Relaxed structures from a DFT study of rutile TiO2; (111) film strained 25% of the way to the lattice of MoO2

They can include metastable forms, forms that only their symmetry keeps from distorting, and reference structures, such as a clean host or a free molecule. Many lattices were held, and may come from another functional. Learned potentials proposed many of the starting structures, and made any amorphous part.

A crystal, started in the rutile structure (TiO2), relaxed in PBEsol while clamped as a (111) film:
{"group": "C2/c", "cell": {"a": 13.381, "b": 6.585, "c": 6.495, "beta": 118.77}, "sites": [["O", "8f", 0.0003, 0.2497, 0.5552], ["O", "8f", 0.125, 0.0557, 0.3751], ["O", "8f", 0.1256, 0.4452, 0.3756], ["O", "8f", 0.2497, 0.2499, 0.1949], ["Ti", "4d", 0.25, 0.25, 0.5], ["Ti", "4e", 0, 0.2695, 0.25], ["Ti", "8f", 0.125, 0.234, 0.8751]]}

A crystal, started in the rutile structure (TiO2), relaxed in r2SCAN+rVV10 while clamped as a (111) film:
{"group": "C2/c", "cell": {"a": 13.414, "b": 6.576, "c": 6.488, "beta": 118.66}, "sites": [["O", "8f", 0.0002, 0.2495, 0.555], ["O", "8f", 0.1251, 0.0554, 0.3752], ["O", "8f", 0.1254, 0.4454, 0.3753], ["O", "8f", 0.2498, 0.2499, 0.195], ["Ti", "4d", 0.25, 0.25, 0.5], ["Ti", "4e", 0, 0.2675, 0.25], ["Ti", "8f", 0.125, 0.236, 0.875]]}

A crystal, started in the rutile structure (TiO2), relaxed in LDA while clamped as a (111) film:
{"group": "C2/c", "cell": {"a": 13.274, "b": 6.53, "c": 6.446, "beta": 118.76}, "sites": [["O", "8f", 0.0003, 0.25, 0.5547], ["O", "8f", 0.1248, 0.0553, 0.3748], ["O", "8f", 0.1256, 0.4462, 0.3755], ["O", "8f", 0.2497, 0.2499, 0.1953], ["Ti", "4d", 0.25, 0.25, 0.5], ["Ti", "4e", 0, 0.2646, 0.25], ["Ti", "8f", 0.125, 0.2384, 0.875]]}
